Relaxed surfaces of CoCd7Cr22S40 (Cm)

Miller indices refer to the conventional cell with roughly a = 12.4 Å, b = 7.2 Å, c = 29.7 Å, beta = 98.2°. A slab's termination, or an adsorbate's site, needn't be the most stable one. Unless it was free, the lattice is the bulk crystal's, which may come from another functional.

A (001) slab (7 Cd, 1 Co, 22 Cr and 40 S atoms, net moment 63.1 μB), relaxed in r2SCAN with the first 45 atoms held:
70
Lattice="7.1847 0 0 -3.5293 6.2581 0 0 0 42.8335" pbc="T T F"
Cd -0.061 4.232 11.667
Cr 3.524 2.138 12.37
Cd 7.1 0.049 13.084
S 1.925 1.234 13.946
S 3.526 3.975 13.946
S 5.094 1.221 13.964
S -0.066 4.235 14.15
Cr 3.491 0.061 15.363
Cr 1.729 3.187 15.362
Cr 5.317 3.188 15.363
S 3.519 2.141 16.591
S -0.071 2.396 16.766
S 1.534 5.143 16.766
S -1.645 5.157 16.752
Cd 7.066 0.069 17.642
Cr -0.068 4.236 18.339
Cd 3.508 2.148 19.098
S -1.651 3.337 19.909
S 1.486 3.329 19.929
S -0.062 6.057 19.909
S 7.05 0.079 20.136
Cr -0.096 2.172 21.348
Cr -1.855 5.28 21.329
Cr 1.716 5.275 21.348
S 1.688 1.099 22.626
S 5.324 1.087 22.625
S 3.527 4.248 22.626
S -0.099 4.254 22.589
Co 7.11 0.044 23.515
Cr 3.541 2.128 23.951
Cr -0.036 4.218 24.912
S 3.651 0.225 25.47
S 5.253 2.967 25.47
S 1.959 3.053 25.592
S -3.501 6.242 25.718
Cr 1.829 1.025 26.929
Cr 5.428 1.026 26.914
Cr 3.661 4.162 26.929
S 3.638 2.072 28.151
S 0.046 1.823 28.332
S -1.898 5.305 28.314
S 2.09 5.322 28.332
Cd 0.098 4.139 29.25
Cr -3.485 6.232 29.888
Cd 3.65 2.065 30.667
S -0.029 2.048 7.984
S -1.793 5.244 8.03
S 1.857 5.277 7.984
S 3.563 2.116 8.096
Cr 0.058 4.163 8.824
Cr 1.758 1.068 9.266
Cr 5.349 1.072 9.28
Cr 3.589 4.202 9.266
S 7.142 0.025 10.561
S 1.931 3.069 10.7
S 3.544 0.288 10.757
S 5.145 3.03 10.757
S 1.674 0.84 31.528
S 3.747 4.387 31.528
S 5.638 0.903 31.638
S 0.164 4.101 31.747
Cr 0.149 2.001 33.005
Cr 1.986 5.145 33.005
Cr -1.647 5.159 32.989
Cr 3.864 1.94 33.569
S -3.415 6.191 34.243
S -1.522 3.139 34.347
S 1.956 3.054 34.261
S 0.174 6.042 34.347
Cd 0.299 4.022 36.219
